Relaxed point defects in ZrP2Se6 (R3)

Each is one defect in a periodic cell, named by the atoms that it adds and removes. Nearby atoms may have rearranged, and its site needn't be the most stable one. Unless it was free, the lattice is the bulk crystal's, which may come from another functional.

One Se vacancy (P12Se35Zr6, charge -4), loosely relaxed in r2SCAN+rVV10:
53
Lattice="-3.242 -9.3588 6.7122 -9.726 1.8718 6.7122 -9.726 -1.8718 -6.7122" pbc="T T T"
Se -10.86 -3.582 -4.544
Se -11.767 -5.946 -1.752
Se -11.925 -1.72 -1.65
Se -5.478 -1.718 -1.741
Se -15.135 -3.798 -1.608
Se -8.891 -3.715 -1.639
P -16.272 -1.888 -1.253
P -13.007 -7.673 -1.131
P -9.813 -1.784 -1.047
Zr -6.398 -0.166 -0.174
Zr -9.771 -5.626 0.03
P -16.269 -1.861 0.989
P -2.994 -1.711 0.985
P -13.054 -7.604 1.079
P -9.771 -1.847 1.164
Se -14.105 -5.774 1.65
Se -4.085 -3.652 1.564
Se -4.388 -0.076 1.621
Se -14.112 -9.413 1.654
Se -17.361 -7.377 1.685
Se -10.919 -7.447 1.668
Se -7.647 -5.715 1.684
Se -17.125 -3.785 1.651
Se -10.709 -3.762 1.738
Se -14.188 -1.697 1.709
Se -17.427 -0.172 1.732
Se -7.682 -1.74 1.758
Se -11.002 -0.133 1.791
Se -8.834 -7.569 4.887
Se -5.35 -5.518 4.914
Se -8.546 -3.929 4.95
Se -14.977 -3.817 4.93
Se -18.314 -9.367 5.045
Se -15.273 -7.476 5.019
Se -11.84 -5.503 4.989
Se -18.257 -5.356 4.961
Se -8.87 0.011 5.044
Se -12.067 -9.31 5.132
Se -11.842 -1.788 5.094
P -9.748 -5.691 5.576
P -16.146 -5.551 5.584
P -12.011 0.479 5.69
Zr -6.501 -3.775 6.646
Zr -12.871 -3.536 6.642
Zr -16.306 -9.338 6.732
Zr -9.879 1.59 6.807
P -9.752 -5.673 7.801
P -16.129 -5.564 7.798
Se -10.67 -7.527 8.406
Se -14.049 -5.45 8.366
Se -10.838 -3.863 8.41
Se -17.062 -7.425 8.499
Se -12.21 -5.879 11.721

One Se vacancy (P12Se35Zr6, charge -1, atomic moments summing to 0.6 μB), loosely relaxed in r2SCAN+rVV10:
53
Lattice="-3.242 -9.3588 6.7122 -9.726 1.8718 6.7122 -9.726 -1.8718 -6.7122" pbc="T T T"
Se -10.846 -3.696 -4.654
Se -11.78 -5.959 -1.781
Se -11.771 -1.639 -1.774
Se -8.844 -3.839 -1.704
Se -4.784 -1.295 -1.706
P -13.058 -7.641 -1.152
P -16.282 -1.863 -1.145
P -9.678 -1.887 -1.134
Zr -9.8 -5.689 0.017
Zr -6.355 -0.009 0.009
P -13.073 -7.614 1.058
P -9.706 -1.875 1.072
P -16.276 -1.837 1.064
P -3.17 -1.866 1.263
Se -14.159 -9.421 1.613
Se -10.952 -7.471 1.681
Se -17.386 -7.336 1.711
Se -14.147 -5.798 1.669
Se -7.707 -5.766 1.707
Se -17.116 -3.755 1.726
Se -10.657 -3.758 1.695
Se -4.215 -3.746 1.713
Se -7.609 -1.741 1.703
Se -14.187 -1.63 1.723
Se -17.496 -0.12 1.7
Se -10.923 -0.149 1.686
Se -4.417 -0.146 1.887
Se -11.642 -9.585 4.928
Se -15.3 -7.488 4.939
Se -18.283 -5.405 4.932
Se -11.836 -5.371 4.931
Se -5.404 -5.427 4.911
Se -14.992 -3.83 4.94
Se -18.329 -9.465 4.968
Se -8.839 -7.491 4.97
Se -8.556 -3.844 4.96
Se -5.592 -1.883 4.995
Se -8.718 0.059 4.994
Se -11.95 -1.757 5.139
P -16.181 -5.572 5.557
P -9.755 -5.575 5.579
P -12.438 0.305 5.879
Zr -16.236 -9.349 6.658
Zr -12.943 -3.651 6.699
Zr -6.503 -3.739 6.7
Zr -9.876 1.65 6.783
P -16.188 -5.579 7.765
P -9.753 -5.613 7.788
Se -17.052 -7.484 8.416
Se -10.648 -7.525 8.387
Se -14.107 -5.412 8.402
Se -10.922 -3.893 8.47
Se -12.33 -5.87 11.635

One interstitial Zr atom (P12Se36Zr7, charge +2, atomic moments summing to 1.2 μB), loosely relaxed in r2SCAN+rVV10:
55
Lattice="-3.242 -9.3588 6.7122 -9.726 1.8718 6.7122 -9.726 -1.8718 -6.7122" pbc="T T T"
Se -10.881 -3.647 -4.959
Se -11.798 -5.734 -1.762
Se -11.805 -1.695 -1.779
Se -8.71 -3.728 -1.655
Se -5.361 -1.827 -1.64
P -12.974 -7.489 -1.129
P -16.197 -1.874 -1.128
P -9.729 -1.773 -1.115
Zr -16.211 -5.611 0.01
Zr -9.79 -5.648 -0.002
Zr -6.487 -3.743 0.003
P -12.967 -7.483 1.085
P -16.214 -1.867 1.083
P -9.823 -1.923 1.091
P -3.232 -1.783 1.102
Se -13.875 -9.374 1.717
Se -10.866 -7.374 1.729
Se -17.365 -7.334 1.74
Se -14.147 -5.751 1.725
Se -7.58 -5.682 1.653
Se -17.117 -3.752 1.738
Se -10.746 -3.792 1.711
Se -4.275 -3.717 1.659
Se -7.631 -1.851 1.66
Se -14.119 -1.686 1.726
Se -17.408 -0.139 1.72
Se -4.401 -0.056 1.732
Se -10.87 -0.135 1.758
Se -15.294 -7.488 4.948
Se -5.332 -5.418 4.944
Se -8.559 0.197 4.938
Se -18.214 -9.515 4.967
Se -11.787 -9.407 4.995
Se -8.803 -7.513 4.973
Se -18.375 -5.483 4.962
Se -11.831 -5.461 4.953
Se -8.528 -3.903 4.954
Se -11.998 -1.945 4.997
Se -5.588 -1.911 4.962
Se -15.123 -3.806 5.065
P -16.301 -5.665 5.596
P -9.73 -5.613 5.595
P -12.884 -0.05 5.607
Zr -16.187 -9.346 6.716
Zr -9.726 -9.291 6.739
Zr -12.915 -3.789 6.729
Zr -9.741 1.855 6.707
P -16.147 -5.674 7.805
P -9.724 -5.613 7.811
Se -17.165 -7.489 8.45
Se -14.068 -5.547 8.432
Se -10.883 -3.855 8.45
Se -10.666 -7.49 8.466
Se -15.058 -7.637 11.648
Se -12.105 -5.664 11.671

One interstitial Zr atom (P12Se36Zr7, charge +4), relaxed in r2SCAN+rVV10:
55
Lattice="-3.242 -9.3588 6.7122 -9.726 1.8718 6.7122 -9.726 -1.8718 -6.7122" pbc="T T T"
Se -10.913 -3.647 -4.958
Se -11.852 -5.744 -1.778
Se -11.798 -1.676 -1.799
Se -8.718 -3.753 -1.662
Se -5.393 -1.798 -1.651
P -13.013 -7.526 -1.131
P -16.186 -1.865 -1.113
P -9.738 -1.775 -1.116
Zr -9.9 -5.723 -0.011
Zr -16.197 -5.596 0.03
Zr -6.499 -3.744 -0.024
P -13.004 -7.512 1.087
P -9.828 -1.93 1.085
P -16.211 -1.843 1.099
P -3.251 -1.802 1.094
Se -7.596 -5.656 1.637
Se -4.288 -3.755 1.648
Se -13.908 -9.396 1.725
Se -10.878 -7.442 1.722
Se -14.119 -5.743 1.734
Se -10.735 -3.8 1.705
Se -7.613 -1.855 1.653
Se -17.436 -0.134 1.732
Se -4.428 -0.09 1.748
Se -17.33 -7.362 1.761
Se -17.078 -3.745 1.765
Se -14.116 -1.639 1.752
Se -10.87 -0.161 1.784
Se -15.298 -7.47 4.935
Se -18.368 -5.48 4.948
Se -11.785 -5.513 4.936
Se -5.365 -5.424 4.949
Se -8.543 0.217 4.934
Se -18.2 -9.507 4.966
Se -11.774 -9.427 4.999
Se -8.74 -7.49 4.981
Se -8.523 -3.856 4.956
Se -12.037 -1.956 4.977
Se -5.577 -1.904 4.981
Se -15.101 -3.794 5.059
P -16.304 -5.665 5.595
P -9.679 -5.584 5.599
P -12.902 -0.057 5.601
Zr -16.193 -9.345 6.716
Zr -12.819 -3.85 6.717
Zr -9.735 1.859 6.703
Zr -9.733 -9.182 6.754
P -16.148 -5.665 7.797
P -9.676 -5.592 7.823
Se -14.074 -5.524 8.433
Se -17.15 -7.474 8.459
Se -10.709 -7.431 8.476
Se -10.828 -3.813 8.45
Se -15.058 -7.672 11.63
Se -12.092 -5.672 11.661

One interstitial Zr atom (P12Se36Zr7, charge -2), loosely relaxed in r2SCAN+rVV10:
55
Lattice="-3.242 -9.3588 6.7122 -9.726 1.8718 6.7122 -9.726 -1.8718 -6.7122" pbc="T T T"
Se -5.142 -1.732 -1.838
Se -8.727 -3.87 -1.69
Se -11.752 -1.794 -1.724
Se -11.924 -5.54 -1.387
P -13.007 -7.493 -1.134
P -9.63 -1.959 -1.126
P -16.118 -1.974 -1.035
Zr -12.886 -0.047 -0.001
Zr -9.727 -5.713 0.056
P -13.03 -7.557 1.092
P -3.284 -1.98 1.086
P -9.608 -1.94 1.082
P -16.12 -1.824 1.168
Se -4.452 -3.744 1.475
Se -7.504 -1.877 1.615
Se -1.051 -1.864 1.608
Se -10.918 -7.443 1.74
Se -7.562 -5.776 1.736
Se -10.806 -0.18 1.689
Se -4.301 -0.14 1.723
Se -13.932 -9.461 1.756
Se -14.243 -5.826 1.751
Se -17.056 -3.759 1.793
Se -10.569 -3.775 1.779
Se -14.024 -1.816 1.755
Se -17.272 -0.074 1.762
Se -11.922 -5.507 4.698
Se -8.772 -7.63 4.78
Se -11.709 -9.585 4.943
Se -8.652 -3.75 4.943
Se -18.303 -9.539 5.015
Se -15.307 -7.56 4.974
Se -5.493 -5.629 5.022
Se -18.201 -5.434 5.016
Se -14.88 -3.879 5.125
Se -5.403 -1.933 5.054
Se -11.719 -2.025 5.229
Se -8.561 -0.157 5.223
P -9.804 -5.724 5.32
P -12.838 -0.035 5.61
P -16.088 -5.591 5.654
Zr -6.452 -3.854 6.624
Zr -22.593 -9.269 6.702
Zr -9.627 -9.312 6.701
Zr -12.602 -3.998 6.917
Zr -9.674 -2.361 7.126
P -10.4 -5.289 7.357
P -16.096 -5.665 7.862
Se -10.5 -7.544 8.271
Se -8.403 -4.751 8.31
Se -17.088 -7.553 8.408
Se -13.997 -5.71 8.509
Se -11.245 -3.156 9.031
Se -14.874 -7.69 11.646
Se -11.894 -5.691 11.737

One interstitial Zr atom (P12Se36Zr7, charge -4, atomic moments summing to 1.3 μB), relaxed in r2SCAN+rVV10:
55
Lattice="-3.242 -9.3588 6.7122 -9.726 1.8718 6.7122 -9.726 -1.8718 -6.7122" pbc="T T T"
Se -10.756 -3.714 -4.995
Se -11.796 -1.716 -1.777
Se -11.834 -5.64 -1.748
Se -8.585 -3.738 -1.721
Se -5.269 -1.91 -1.709
P -9.709 -1.795 -1.167
P -13.013 -7.41 -1.146
P -16.236 -1.841 -0.806
Zr -9.708 -5.598 -0.064
Zr -6.42 -3.765 -0.036
Zr -6.44 -0.095 -0.008
Zr -12.952 -11.167 0.135
Zr -16.286 -5.564 0.117
Zr -12.973 -0.052 0.128
P -13.004 -7.402 1.079
P -9.76 -1.883 1.056
P -3.165 -1.769 1.156
P -16.25 -1.841 1.47
Se -10.864 -7.362 1.632
Se -7.54 -5.669 1.621
Se -17.5 -3.841 1.579
Se -10.755 -3.739 1.639
Se -13.846 -1.929 1.571
Se -4.269 0.076 1.593
Se -17.333 0.243 1.592
Se -14.077 -9.226 1.66
Se -14.138 -5.607 1.705
Se -4.331 -3.745 1.667
Se -7.562 -1.942 1.668
Se -10.677 -0.011 1.671
Se -11.793 -9.393 4.993
Se -15.254 -7.572 4.978
Se -8.802 -7.562 4.97
Se -18.437 -5.666 5.046
Se -11.902 -5.496 4.962
Se -5.396 -5.371 4.973
Se -8.593 -3.942 4.952
Se -15.155 -3.805 5.001
Se -18.268 -9.519 5.127
Se -11.811 -1.904 5.104
Se -5.652 -1.851 5.111
Se -8.551 0.235 5.098
P -16.311 -5.747 5.537
P -9.784 -5.675 5.556
P -12.801 -0.035 5.635
Zr -13.061 -3.712 6.693
P -16.165 -5.705 7.761
P -9.793 -5.683 7.773
Se -14.062 -5.658 8.322
Se -10.728 -7.583 8.378
Se -7.688 -5.651 8.37
Se -10.93 -3.892 8.378
Se -17.212 -7.498 8.47
Se -15.03 -7.582 11.689
Se -12.116 -5.58 11.689

One interstitial Zr atom (P12Se36Zr7, charge +3, atomic moments summing to 0.6 μB), loosely relaxed in r2SCAN+rVV10:
55
Lattice="-3.242 -9.3588 6.7122 -9.726 1.8718 6.7122 -9.726 -1.8718 -6.7122" pbc="T T T"
Se -10.888 -3.669 -4.963
Se -11.849 -5.736 -1.768
Se -11.787 -1.681 -1.791
Se -8.703 -3.759 -1.652
Se -5.37 -1.783 -1.656
P -13.007 -7.515 -1.129
P -16.19 -1.87 -1.12
P -9.721 -1.784 -1.107
Zr -9.869 -5.699 -0.009
Zr -16.203 -5.596 0.025
Zr -6.486 -3.734 -0.014
P -12.995 -7.504 1.087
P -16.21 -1.855 1.092
P -9.825 -1.944 1.092
P -3.235 -1.797 1.097
Se -7.596 -5.647 1.638
Se -7.613 -1.859 1.627
Se -13.9 -9.39 1.72
Se -10.877 -7.427 1.722
Se -14.13 -5.749 1.736
Se -10.762 -3.81 1.702
Se -4.256 -3.737 1.661
Se -14.115 -1.652 1.735
Se -17.424 -0.14 1.727
Se -17.35 -7.334 1.751
Se -17.095 -3.745 1.76
Se -10.857 -0.156 1.773
Se -4.415 -0.089 1.756
Se -15.293 -7.466 4.939
Se -11.802 -5.471 4.934
Se -5.36 -5.43 4.95
Se -8.55 0.2 4.936
Se -18.198 -9.516 4.972
Se -11.749 -9.442 4.987
Se -8.78 -7.503 4.972
Se -18.39 -5.489 4.954
Se -8.518 -3.884 4.96
Se -12.035 -1.946 4.966
Se -5.576 -1.905 4.972
Se -15.117 -3.787 5.092
P -16.314 -5.657 5.589
P -9.705 -5.6 5.599
P -12.898 -0.049 5.6
Zr -16.175 -9.333 6.717
Zr -12.863 -3.813 6.709
Zr -9.747 1.844 6.705
Zr -9.72 -9.233 6.761
P -16.152 -5.651 7.791
P -9.703 -5.602 7.818
Se -14.078 -5.497 8.44
Se -17.151 -7.466 8.458
Se -10.669 -7.464 8.488
Se -10.865 -3.841 8.453
Se -15.06 -7.65 11.636
Se -12.112 -5.674 11.664

One interstitial Zr atom (P12Se36Zr7, charge +1, atomic moments summing to 0.6 μB), loosely relaxed in r2SCAN+rVV10:
55
Lattice="-3.242 -9.3588 6.7122 -9.726 1.8718 6.7122 -9.726 -1.8718 -6.7122" pbc="T T T"
Se -10.86 -3.647 -4.974
Se -11.805 -1.693 -1.781
Se -11.789 -5.702 -1.748
Se -8.701 -3.721 -1.676
Se -5.349 -1.831 -1.643
P -12.945 -7.462 -1.126
P -16.2 -1.881 -1.129
P -9.734 -1.767 -1.101
Zr -9.727 -5.614 0.001
Zr -6.5 -3.749 0.008
P -12.937 -7.47 1.087
P -16.212 -1.875 1.082
P -9.837 -1.929 1.108
P -3.219 -1.781 1.103
Se -7.624 -1.869 1.647
Se -13.852 -9.364 1.714
Se -10.845 -7.359 1.731
Se -17.396 -7.326 1.732
Se -14.155 -5.758 1.726
Se -7.571 -5.68 1.678
Se -17.123 -3.759 1.735
Se -10.807 -3.787 1.674
Se -4.267 -3.699 1.673
Se -14.118 -1.708 1.721
Se -17.395 -0.138 1.713
Se -4.358 -0.037 1.725
Se -10.87 -0.117 1.751
Se -11.857 -5.444 4.936
Se -5.312 -5.414 4.95
Se -8.563 0.191 4.942
Se -18.222 -9.521 4.969
Se -11.791 -9.397 5.016
Se -15.29 -7.502 4.95
Se -8.819 -7.544 4.985
Se -18.411 -5.542 5
Se -8.531 -3.936 4.953
Se -11.96 -1.917 4.998
Se -5.595 -1.919 4.961
Se -15.143 -3.786 5.084
P -16.319 -5.677 5.582
P -9.758 -5.642 5.591
P -12.877 -0.042 5.603
Zr -16.185 -9.349 6.718
Zr -12.946 -3.765 6.701
Zr -6.497 -3.755 6.719
Zr -9.734 1.868 6.704
Zr -9.725 -9.321 6.766
P -16.142 -5.682 7.793
P -9.765 -5.619 7.807
Se -14.054 -5.559 8.404
Se -10.912 -3.846 8.429
Se -17.158 -7.495 8.455
Se -10.67 -7.514 8.485
Se -15.055 -7.615 11.663
Se -12.095 -5.65 11.672

One interstitial Zr atom (P12Se36Zr7, charge -1, atomic moments summing to 0.6 μB), loosely relaxed in r2SCAN+rVV10:
55
Lattice="-3.242 -9.3588 6.7122 -9.726 1.8718 6.7122 -9.726 -1.8718 -6.7122" pbc="T T T"
Se -5.154 -1.735 -1.856
Se -8.821 -3.898 -1.706
Se -11.757 -1.746 -1.747
Se -11.89 -5.687 -1.446
P -16.078 -1.975 -1.057
P -9.654 -1.951 -1.132
P -13.028 -7.514 -1.015
Zr -19.391 -0.031 0.045
Zr -12.879 -0.032 0.005
Zr -9.698 -5.695 0.114
P -3.334 -1.982 1.071
P -9.61 -1.924 1.075
P -16.093 -1.822 1.145
P -13.047 -7.552 1.186
Se -4.448 -3.764 1.479
Se -7.509 -1.867 1.619
Se -1.089 -1.835 1.65
Se -10.802 -0.174 1.694
Se -17.266 -0.08 1.727
Se -4.329 -0.137 1.71
Se -13.912 -9.482 1.784
Se -10.93 -7.415 1.787
Se -14.287 -5.841 1.8
Se -7.565 -5.805 1.777
Se -10.585 -3.767 1.765
Se -17.049 -3.726 1.809
Se -14.004 -1.792 1.754
Se -11.932 -5.529 4.705
Se -8.78 -7.656 4.762
Se -11.692 -9.619 4.906
Se -8.635 -3.797 4.919
Se -18.248 -9.552 4.986
Se -15.31 -7.538 4.981
Se -5.394 -5.557 4.981
Se -5.418 -1.965 5.039
Se -18.196 -5.426 5.054
Se -14.882 -3.857 5.135
Se -8.523 -0.081 5.144
Se -11.712 -2.03 5.21
P -9.811 -5.753 5.299
P -12.851 -0.059 5.596
P -16.078 -5.57 5.663
Zr -9.637 -9.328 6.673
Zr -6.513 -3.824 6.663
Zr -12.572 -3.987 6.913
Zr -9.615 -2.311 7.044
P -10.38 -5.335 7.344
P -16.066 -5.666 7.868
Se -10.545 -7.527 8.233
Se -8.412 -4.778 8.316
Se -17.038 -7.553 8.442
Se -13.979 -5.68 8.527
Se -11.188 -3.08 8.963
Se -14.871 -7.714 11.661
Se -12.016 -5.622 11.76

One interstitial Zr atom (P12Se36Zr7, charge -3, atomic moments summing to 0.6 μB), loosely relaxed in r2SCAN+rVV10:
55
Lattice="-3.242 -9.3588 6.7122 -9.726 1.8718 6.7122 -9.726 -1.8718 -6.7122" pbc="T T T"
Se -10.751 -3.753 -5.072
Se -5.145 -1.754 -1.795
Se -8.645 -3.782 -1.676
Se -11.708 -1.718 -1.736
P -12.994 -7.479 -1.423
Se -11.931 -5.361 -1.351
P -9.589 -1.904 -1.113
P -16.123 -2.03 -1.009
Zr -9.778 -5.637 -0.01
Zr -12.887 -0.043 0.014
P -13.004 -7.54 0.837
P -3.242 -1.975 1.115
P -9.598 -1.917 1.098
P -16.124 -1.846 1.196
Se -4.452 -3.719 1.494
Se -13.857 -9.425 1.637
Se -10.941 -7.397 1.639
Se -7.49 -1.921 1.619
Se -14.244 -5.892 1.664
Se -7.602 -5.769 1.743
Se -10.792 -0.142 1.688
Se -4.258 -0.13 1.745
Se -10.595 -3.726 1.778
Se -14.015 -1.811 1.763
Se -17.27 -0.096 1.763
Se -17.034 -3.765 1.878
Se -11.958 -5.523 4.734
Se -8.8 -7.634 4.808
Se -8.679 -3.812 4.906
Se -18.292 -9.599 5.031
Se -11.677 -9.526 4.968
Se -15.35 -7.539 4.981
Se -18.229 -5.421 5.012
Se -5.405 -1.969 5.049
Se -21.449 -7.763 5.057
Se -5.58 -5.707 5.123
Se -14.899 -3.864 5.15
Se -11.733 -2.038 5.239
P -9.84 -5.739 5.348
Se -8.567 -0.272 5.25
P -12.836 -0.047 5.631
P -16.125 -5.568 5.665
Zr -22.575 -9.309 6.633
Zr -6.532 -3.834 6.636
Zr -9.613 -9.306 6.763
Zr -12.619 -3.972 6.966
Zr -9.627 -2.415 7.116
P -10.429 -5.238 7.377
P -16.131 -5.636 7.874
Se -10.498 -7.577 8.315
Se -8.432 -4.766 8.334
Se -17.088 -7.545 8.42
Se -14.037 -5.679 8.543
Se -11.246 -3.173 9.073
Se -14.882 -7.72 11.623

One interstitial P atom (P13Se36Zr6, charge +1), loosely relaxed in r2SCAN+rVV10:
55
Lattice="-3.242 -9.3588 6.7122 -9.726 1.8718 6.7122 -9.726 -1.8718 -6.7122" pbc="T T T"
Se -10.925 -3.66 -4.958
Se -8.925 -3.896 -1.836
Se -11.949 -1.739 -1.803
Se -5.312 -1.704 -1.819
Se -11.747 -5.869 -1.725
P -9.862 -2.012 -1.242
P -12.947 -7.584 -1.079
P -16.218 -1.951 -1.078
Zr -16.128 -5.657 0.036
Zr -9.718 -5.688 0.031
Zr -19.452 -0.092 0.047
Zr -13.023 -0.038 0.006
P -9.703 -1.931 0.997
P -12.927 -7.564 1.136
P -16.191 -1.952 1.136
P -3.282 -1.902 1.077
Se -7.614 -1.772 1.603
Se -10.862 -0.164 1.624
Se -7.618 -5.779 1.708
Se -10.64 -3.778 1.702
Se -4.187 -3.805 1.708
Se -14.091 -1.784 1.744
Se -4.479 -0.168 1.668
Se -13.823 -9.452 1.818
Se -17.301 -7.355 1.755
Se -10.826 -7.417 1.759
Se -14.086 -5.817 1.773
Se -17.086 -3.839 1.775
Se -17.383 -0.214 1.763
P -11.69 -9.866 4.766
Se -15.427 -7.591 4.921
Se -8.62 -7.516 4.949
Se -18.295 -5.429 4.934
Se -11.708 -5.445 4.911
Se -14.951 -3.962 4.947
Se -18.307 -9.554 5.009
Se -5.305 -5.508 4.995
Se -8.487 -3.894 5.022
Se -12.044 -1.961 4.967
Se -5.558 -1.954 4.984
Se -8.588 0.083 5.01
P -9.585 -5.678 5.614
P -16.212 -5.644 5.572
P -12.962 -0.052 5.581
Se -12.203 -8.15 5.979
Zr -9.739 -9.344 6.577
Zr -12.951 -3.764 6.75
P -16.195 -5.663 7.781
P -9.666 -5.65 7.843
Se -14.083 -5.549 8.394
Se -10.877 -3.921 8.444
Se -17.121 -7.531 8.451
Se -10.462 -7.549 8.596
Se -14.977 -7.701 11.682
Se -12.062 -5.747 11.727

One interstitial P atom (P13Se36Zr6, charge +3), relaxed in r2SCAN+rVV10:
55
Lattice="-3.242 -9.3588 6.7122 -9.726 1.8718 6.7122 -9.726 -1.8718 -6.7122" pbc="T T T"
Se -11.842 -5.799 -1.797
Se -11.781 -1.691 -1.765
Se -8.689 -3.785 -1.646
Se -5.443 -1.824 -1.639
P -13.028 -7.548 -1.131
P -16.167 -1.847 -1.11
P -9.701 -1.822 -1.114
Zr -9.88 -5.702 -0.02
Zr -16.198 -5.589 0.027
P -6.511 -3.751 0.009
P -13.006 -7.529 1.087
P -9.772 -1.942 1.079
P -16.201 -1.824 1.103
P -3.299 -1.848 1.088
Se -7.603 -5.605 1.61
Se -4.343 -3.782 1.63
Se -7.571 -1.884 1.634
Se -13.92 -9.414 1.724
Se -10.886 -7.446 1.707
Se -14.119 -5.755 1.728
Se -10.72 -3.797 1.704
Se -1.219 -1.83 1.732
Se -14.102 -1.614 1.749
Se -17.458 -0.133 1.725
Se -17.325 -7.344 1.76
Se -17.061 -3.731 1.761
Se -10.807 -0.147 1.754
Se -4.445 -0.119 1.753
Se -11.778 -5.503 4.94
Se -18.341 -5.448 4.947
Se -8.53 0.215 4.939
Se -18.176 -9.489 4.974
Se -11.755 -9.461 4.987
Se -8.742 -7.485 4.978
Se -15.261 -7.435 4.973
Se -5.381 -5.424 4.961
Se -8.527 -3.843 4.969
Se -12.068 -1.947 4.971
Se -5.566 -1.892 4.99
Se -15.094 -3.751 5.071
P -16.27 -5.606 5.601
P -9.675 -5.584 5.598
P -12.974 -0.066 5.603
Zr -16.161 -9.32 6.726
Zr -9.729 -9.219 6.742
Zr -12.851 -3.831 6.708
Zr -9.772 1.826 6.707
P -16.159 -5.609 7.797
P -9.674 -5.59 7.821
Se -17.163 -7.434 8.441
Se -14.086 -5.482 8.446
Se -10.832 -3.823 8.44
Se -10.685 -7.436 8.469
Se -15.111 -7.668 11.663
Se -12.13 -5.707 11.665

One interstitial P atom (P13Se36Zr6, charge +5), loosely relaxed in r2SCAN+rVV10:
55
Lattice="-3.242 -9.3588 6.7122 -9.726 1.8718 6.7122 -9.726 -1.8718 -6.7122" pbc="T T T"
Se -9.862 -3.303 -4.951
Se -11.745 -5.52 -1.785
Se -11.899 -1.617 -1.836
Se -5.238 -1.52 -1.773
Se -8.787 -3.633 -1.615
P -12.873 -7.315 -1.256
P -16.371 -2.231 -1.142
P -9.82 -1.762 -1.093
P -3.269 -1.849 -0.931
Zr -9.69 -5.495 0.012
P -12.878 -7.278 0.964
P -16.137 -2.36 1.064
P -9.894 -1.784 1.121
P -3.41 -1.905 1.291
P -1.774 0.152 1.276
Se -12.982 -9.483 1.6
Se -10.813 -3.681 1.706
Se -14.103 -1.923 1.657
Se -7.783 -1.678 1.743
Se -11.098 -0.019 1.678
Se -10.843 -7.226 1.766
Se -14.304 -5.898 1.766
Se -7.659 -5.749 1.767
Se -17.136 -4.127 1.788
Se -4.301 -3.819 1.769
Se -17.28 -0.533 1.909
Se -4.675 -0.191 1.898
Se -5.235 -5.522 4.828
Se -11.851 -9.425 4.946
Se -15.479 -7.554 4.903
Se -11.922 -5.427 4.875
Se -18.373 -5.341 4.939
Se -8.567 -3.998 4.861
Se -15.061 -3.881 4.915
Se -5.552 -2.125 4.91
Se -8.91 -7.567 4.951
Se -12.023 -1.768 5.048
Se -8.78 -0.389 5.059
Se -18.946 -9.495 5.246
P -9.835 -5.661 5.525
P -16.286 -5.602 5.545
Se -5.167 -9.232 5.646
Zr -21.718 -9.285 6.245
Zr -6.573 -4.007 6.608
Zr -13.011 -3.771 6.643
Zr -16.383 -9.337 6.666
Zr -9.873 -9.325 6.719
P -9.828 -5.639 7.733
P -16.235 -5.602 7.764
Se -10.89 -3.805 8.304
Se -17.173 -7.489 8.429
Se -10.839 -7.479 8.387
Se -7.726 -5.641 8.383
Se -14.137 -5.508 8.372
Se -11.753 -5.331 11.423

One interstitial P atom (P13Se36Zr6, charge -1), loosely relaxed in r2SCAN+rVV10:
55
Lattice="-3.242 -9.3588 6.7122 -9.726 1.8718 6.7122 -9.726 -1.8718 -6.7122" pbc="T T T"
Se -10.871 -3.46 -4.856
Se -8.804 -3.763 -1.764
Se -11.756 -5.742 -1.742
Se -5.222 -1.734 -1.719
Se -11.786 -1.641 -1.738
P -13.045 -7.405 -1.079
P -9.693 -1.861 -1.125
P -16.131 -1.845 -1.013
Zr -9.704 -5.603 -0.027
Zr -6.436 -0.069 0.011
Zr -12.914 -11.151 0.099
Zr -16.274 -5.461 0.204
P -12.982 -7.367 1.125
P -9.688 -1.88 1.086
P -3.203 -1.852 1.171
P -16.077 -1.795 1.228
Se -10.866 -7.277 1.717
Se -7.66 -5.718 1.711
Se -10.642 -3.752 1.694
Se -7.601 -1.776 1.74
Se -10.808 -0.113 1.74
Se -13.856 -9.276 1.782
Se -14.11 -5.613 1.809
Se -4.078 -3.762 1.802
Se -13.974 -1.564 1.797
Se -4.431 -0.148 1.781
Se -17.302 -0.033 1.767
P -16.703 -3.612 2.179
Se -8.469 -4.038 4.828
Se -18.223 -5.388 4.931
Se -18.182 -9.47 5.045
Se -11.708 -9.519 4.964
Se -8.852 -7.606 4.968
Se -15.234 -7.458 4.973
Se -11.803 -5.449 5.009
Se -5.403 -5.323 5.04
Se -8.479 0.382 5.005
Se -14.926 -3.826 5.069
Se -11.917 -1.906 5.113
Se -5.534 -1.871 5.056
P -9.688 -5.654 5.575
P -16.141 -5.568 5.615
P -12.864 -0.007 5.672
Zr -16.109 -9.278 6.728
Zr -12.894 -3.773 6.809
Se -8.607 -2.143 7.456
P -9.644 -5.719 7.808
P -16.19 -5.575 7.825
Se -10.619 -7.583 8.412
Se -7.559 -5.679 8.414
Se -17.082 -7.469 8.459
Se -14.112 -5.438 8.519
Se -10.958 -4.1 8.574
Se -12.134 -5.583 11.747
Se -14.946 -7.617 11.754
